Relaxed crystal structures

SrMg (Pm-3m), relaxed in r2SCAN:
{"group": "Pm-3m", "cell": {"a": 4.197}, "sites": [["Mg", "1a", 0, 0, 0], ["Sr", "1b", 0.5, 0.5, 0.5]]}

Sr3Mg (Pm-3m), relaxed in r2SCAN:
{"group": "Pm-3m", "cell": {"a": 5.679}, "sites": [["Mg", "1a", 0, 0, 0], ["Sr", "3c", 0, 0.5, 0.5]]}

Ba3Mg (Pm-3m), relaxed in r2SCAN:
{"group": "Pm-3m", "cell": {"a": 5.889}, "sites": [["Mg", "1a", 0, 0, 0], ["Ba", "3c", 0, 0.5, 0.5]]}

BaMg (Pm-3m), relaxed in r2SCAN:
{"group": "Pm-3m", "cell": {"a": 4.381}, "sites": [["Mg", "1a", 0, 0, 0], ["Ba", "1b", 0.5, 0.5, 0.5]]}

Na3Mg (Pm-3m), relaxed in r2SCAN:
{"group": "Pm-3m", "cell": {"a": 5.07}, "sites": [["Mg", "1a", 0, 0, 0], ["Na", "3c", 0, 0.5, 0.5]]}

MgSn3Te4 (Pm-3m), relaxed in r2SCAN:
{"group": "Pm-3m", "cell": {"a": 6.277}, "sites": [["Mg", "1a", 0, 0, 0], ["Sn", "3c", 0, 0.5, 0.5], ["Te", "3d", 0.5, 0, 0], ["Te", "1b", 0.5, 0.5, 0.5]]}

MgSn3SbTe3 (Pm-3m), relaxed in r2SCAN:
{"group": "Pm-3m", "cell": {"a": 6.202}, "sites": [["Mg", "1a", 0, 0, 0], ["Sn", "3c", 0, 0.5, 0.5], ["Te", "3d", 0.5, 0, 0], ["Sb", "1b", 0.5, 0.5, 0.5]]}
